Relaxed structures: Cmc21 Ca3Ti2O7(100) on Fm-3m Rb2Se(110)

3 cells of Ca3Ti2O7(100) on 2 of Rb2Se(110), with [001] along [1-10]; the film is strained by +4.0% and −1.3% in the plane and −0.8% along its normal. The learned potential PET-MAD placed the film on the substrate, for up to three pairs of terminations. DFT then relaxed up to 6 Å on each side of the interface, with the rest of the substrate held and the rest of the film rigid, and the same atoms of each slab alone.

The interface (36 Ca, 84 O, 28 Rb, 14 Se and 24 Ti atoms), relaxed in r2SCAN+rVV10:
186
Lattice="5.6517 0 0 0 15.9854 0 0 0 50.4" pbc="T T F"
Rb 2.819 1.882 6.833
Rb 2.82 6.105 6.832
Rb 2.819 9.875 6.833
Rb 2.82 14.097 6.832
Se 5.64 7.99 7.04
Se 5.64 15.982 7.04
Se 2.818 3.995 9.589
Se 2.818 11.988 9.589
Rb 5.649 2.016 9.738
Rb 5.647 5.972 9.743
Rb 5.649 10.008 9.738
Rb 5.647 13.965 9.743
Se 0 0 12.518
Rb 2.826 1.998 12.518
Rb 2.826 5.994 12.518
Se 0 7.993 12.518
Rb 2.826 9.991 12.518
Rb 2.826 13.987 12.518
Rb 0 1.998 15.344
Se 2.826 3.996 15.344
Rb 0 5.994 15.344
Rb 0 9.991 15.344
Se 2.826 11.989 15.344
Rb 0 13.987 15.344
Se 0 0 18.17
Rb 2.826 1.998 18.17
Rb 2.826 5.994 18.17
Se 0 7.993 18.17
Rb 2.826 9.991 18.17
Rb 2.826 13.987 18.17
Rb 5.604 13.866 20.817
Se 2.765 11.94 20.937
Rb 5.605 2.016 20.98
Rb 5.585 9.994 20.962
Se 2.795 4.03 21.138
Rb 5.634 6.061 21.084
Se 5.448 15.746 23.535
Rb 2.732 1.693 23.748
Rb 2.809 13.886 23.662
Se 0.04 8.248 23.846
Rb 2.782 6.206 23.859
Rb 2.598 10.229 23.909
O 3.994 2.302 26.442
O 1.237 5.388 26.437
O 1.256 10.936 26.413
O 3.954 12.743 26.395
Ca 4.695 0.009 26.489
O 1.316 0.406 26.492
O 3.826 7.299 26.507
Ca 1.504 7.709 26.611
Ca 4.659 10.534 26.599
Ca 4.587 5.137 26.719
Ca 1.678 13.11 26.739
Ca 1.703 2.602 26.797
O 0.175 14.314 27.937
O 0.131 8.948 27.962
O 3.021 9.454 27.962
O 3.04 14.793 27.957
O 0.175 3.615 28.132
O 3.028 4.155 28.133
Ti 4.192 7.825 28.241
Ti 4.289 13.196 28.217
Ti 4.276 2.5 28.333
Ti 1.464 5.205 28.348
Ti 1.487 10.504 28.256
Ti 1.513 15.876 28.256
O 5.324 0.974 28.591
O 5.324 6.304 28.581
O 5.34 11.649 28.551
O 2.487 12.096 28.628
O 2.523 1.465 28.679
O 2.422 6.791 28.671
O 4.284 2.93 30.239
O 1.435 4.782 30.237
Ca 3.919 5.232 30.235
Ca 1.034 7.823 30.231
O 4.263 8.253 30.205
O 1.449 10.117 30.184
Ca 3.925 10.571 30.189
Ca 1.078 13.134 30.224
O 4.296 13.576 30.18
O 1.463 15.438 30.2
Ca 3.926 15.871 30.211
Ca 1.077 2.479 30.257
O 5.341 0.981 31.805
O 2.518 1.405 31.809
O 5.341 6.309 31.805
O 2.518 6.734 31.809
O 5.341 11.638 31.805
O 2.518 12.062 31.809
Ti 4.274 2.508 32.122
Ti 1.442 5.188 32.125
Ti 4.274 7.836 32.122
Ti 1.442 10.517 32.125
Ti 4.274 13.165 32.122
Ti 1.442 15.845 32.125
O 0.147 3.63 32.377
O 2.969 4.09 32.38
O 0.147 8.959 32.377
O 2.969 9.419 32.38
O 0.147 14.287 32.377
O 2.969 14.747 32.38
Ca 1.665 2.502 33.81
Ca 4.479 5.204 33.81
Ca 1.665 7.83 33.81
Ca 4.479 10.533 33.81
Ca 1.665 13.159 33.81
Ca 4.479 15.861 33.81
O 1.201 0.225 34.003
O 4.041 2.172 34.003
O 1.201 5.553 34.003
O 4.041 7.5 34.003
O 1.201 10.882 34.003
O 4.041 12.829 34.003
O 1.2 2.89 36.022
O 4.042 4.836 36.023
O 1.2 8.219 36.022
O 4.042 10.164 36.023
O 1.2 13.547 36.022
O 4.042 15.493 36.023
Ca 4.481 2.538 36.216
Ca 1.665 5.162 36.216
Ca 4.481 7.867 36.216
Ca 1.665 10.491 36.216
Ca 4.481 13.195 36.216
Ca 1.665 15.819 36.216
O 0.149 0.965 37.648
O 2.969 1.424 37.645
O 0.149 6.294 37.648
O 2.969 6.752 37.645
O 0.149 11.622 37.648
O 2.969 12.081 37.645
Ti 1.442 2.52 37.901
Ti 4.27 5.169 37.904
Ti 1.442 7.848 37.901
Ti 4.27 10.498 37.904
Ti 1.442 13.177 37.901
Ti 4.27 15.826 37.904
O 5.343 3.646 38.221
O 2.521 4.069 38.217
O 5.343 8.974 38.221
O 2.521 9.397 38.217
O 5.343 14.303 38.221
O 2.521 14.726 38.217
O 4.279 0.264 39.813
O 1.452 2.124 39.814
Ca 3.92 2.558 39.8
Ca 1.098 5.146 39.798
O 4.279 5.592 39.813
O 1.452 7.453 39.814
Ca 3.92 7.887 39.8
Ca 1.098 10.475 39.798
O 4.279 10.921 39.813
O 1.452 12.781 39.814
Ca 3.92 13.215 39.8
Ca 1.098 15.803 39.798
O 5.309 3.617 41.416
O 2.484 4.097 41.418
O 5.309 8.946 41.416
O 2.484 9.425 41.418
O 5.309 14.274 41.416
O 2.484 14.754 41.418
Ti 4.289 5.183 41.749
Ti 4.289 10.511 41.749
Ti 4.289 15.84 41.749
Ti 1.462 2.525 41.751
Ti 1.462 7.853 41.751
Ti 1.462 13.181 41.751
O 0.18 0.937 42.012
O 3.005 1.449 42.014
O 0.18 6.265 42.012
O 3.005 6.777 42.014
O 0.18 11.594 42.012
O 3.005 12.106 42.014
Ca 4.551 2.591 43.361
Ca 1.724 5.118 43.359
Ca 4.551 7.919 43.361
Ca 1.724 10.446 43.359
Ca 4.551 13.248 43.361
Ca 1.724 15.775 43.359
O 1.18 2.902 43.574
O 4.01 4.813 43.573
O 1.18 8.23 43.574
O 4.01 10.142 43.573
O 1.18 13.559 43.574
O 4.01 15.47 43.573

The strained slab of Cmc21 Ca3Ti2O7(100) alone (36 Ca, 84 O and 24 Ti atoms), relaxed in r2SCAN+rVV10:
144
Lattice="5.6517 0 0 0 15.9854 0 0 0 30.24" pbc="T T F"
O 1.167 0.241 6.558
O 3.994 2.138 6.559
O 1.167 5.568 6.558
O 3.993 7.464 6.558
O 1.167 10.897 6.558
O 3.994 12.793 6.558
Ca 1.716 2.449 6.769
Ca 4.542 5.255 6.769
Ca 1.716 7.775 6.769
Ca 4.542 10.584 6.769
Ca 1.717 13.104 6.769
Ca 4.542 15.914 6.769
O 0.181 3.586 8.119
O 3.006 4.118 8.119
O 0.181 8.915 8.118
O 3.006 9.446 8.118
O 0.181 14.244 8.117
O 3.006 14.775 8.117
Ti 4.278 2.518 8.385
Ti 1.451 5.185 8.384
Ti 4.278 7.846 8.384
Ti 1.452 10.513 8.383
Ti 4.279 13.174 8.384
Ti 1.452 15.842 8.383
O 5.288 0.944 8.723
O 2.464 1.432 8.722
O 5.288 6.273 8.723
O 2.463 6.76 8.722
O 5.288 11.601 8.723
O 2.464 12.088 8.722
Ca 1.071 2.475 10.334
O 4.266 2.927 10.316
O 1.439 4.78 10.315
Ca 3.89 5.227 10.333
Ca 1.071 7.803 10.334
O 4.265 8.255 10.316
O 1.44 10.108 10.315
Ca 3.891 10.555 10.333
Ca 1.072 13.132 10.334
O 4.266 13.583 10.316
O 1.44 15.437 10.315
Ca 3.891 15.883 10.334
O 5.328 0.976 11.913
O 2.505 1.401 11.917
O 5.328 6.305 11.913
O 2.505 6.729 11.917
O 5.328 11.633 11.913
O 2.505 12.058 11.917
Ti 4.261 2.504 12.229
Ti 1.43 5.184 12.233
Ti 4.261 7.832 12.229
Ti 1.43 10.512 12.233
Ti 4.261 13.161 12.229
Ti 1.43 15.841 12.233
O 0.134 3.626 12.485
O 2.956 4.086 12.488
O 0.134 8.954 12.485
O 2.956 9.414 12.488
O 0.134 14.283 12.485
O 2.956 14.743 12.488
Ca 1.653 2.497 13.918
Ca 4.466 5.2 13.917
Ca 1.653 7.826 13.918
Ca 4.466 10.528 13.917
Ca 1.653 13.154 13.918
Ca 4.466 15.857 13.917
O 1.188 0.22 14.11
O 4.028 2.167 14.111
O 1.188 5.549 14.11
O 4.028 7.496 14.111
O 1.188 10.877 14.11
O 4.028 12.824 14.111
O 1.188 2.886 16.13
O 4.03 4.831 16.13
O 1.188 8.214 16.13
O 4.03 10.16 16.13
O 1.188 13.543 16.13
O 4.03 15.488 16.13
Ca 4.469 2.534 16.324
Ca 1.652 5.158 16.323
Ca 4.469 7.862 16.324
Ca 1.652 10.487 16.323
Ca 4.469 13.191 16.324
Ca 1.652 15.815 16.323
O 0.137 0.961 17.755
O 2.956 1.419 17.753
O 0.137 6.289 17.755
O 2.956 6.748 17.753
O 0.137 11.618 17.755
O 2.956 12.076 17.753
Ti 1.429 2.515 18.008
Ti 4.258 5.165 18.012
Ti 1.429 7.844 18.008
Ti 4.258 10.493 18.012
Ti 1.429 13.172 18.008
Ti 4.258 15.822 18.012
O 5.331 3.642 18.328
O 2.508 4.064 18.324
O 5.331 8.97 18.328
O 2.508 9.393 18.324
O 5.331 14.299 18.328
O 2.508 14.721 18.324
O 4.266 0.259 19.92
O 1.439 2.12 19.921
Ca 3.907 2.554 19.907
Ca 1.085 5.142 19.906
O 4.266 5.588 19.92
O 1.439 7.448 19.921
Ca 3.907 7.883 19.907
Ca 1.085 10.47 19.906
O 4.266 10.916 19.92
O 1.439 12.777 19.921
Ca 3.907 13.211 19.907
Ca 1.085 15.799 19.906
O 5.296 3.613 21.523
O 2.471 4.092 21.525
O 5.296 8.941 21.523
O 2.471 9.421 21.525
O 5.296 14.27 21.523
O 2.471 14.749 21.525
Ti 1.45 2.52 21.858
Ti 4.276 5.178 21.856
Ti 1.45 7.849 21.858
Ti 4.276 10.507 21.856
Ti 1.45 13.177 21.858
Ti 4.276 15.835 21.856
O 0.168 0.933 22.119
O 2.992 1.445 22.122
O 0.168 6.261 22.119
O 2.992 6.773 22.122
O 0.168 11.589 22.119
O 2.992 12.102 22.122
Ca 4.538 2.587 23.468
Ca 1.711 5.113 23.466
Ca 4.538 7.915 23.468
Ca 1.711 10.442 23.466
Ca 4.538 13.243 23.468
Ca 1.711 15.77 23.466
O 1.167 2.898 23.681
O 3.997 4.809 23.68
O 1.167 8.226 23.681
O 3.997 10.137 23.68
O 1.167 13.554 23.681
O 3.997 15.466 23.68
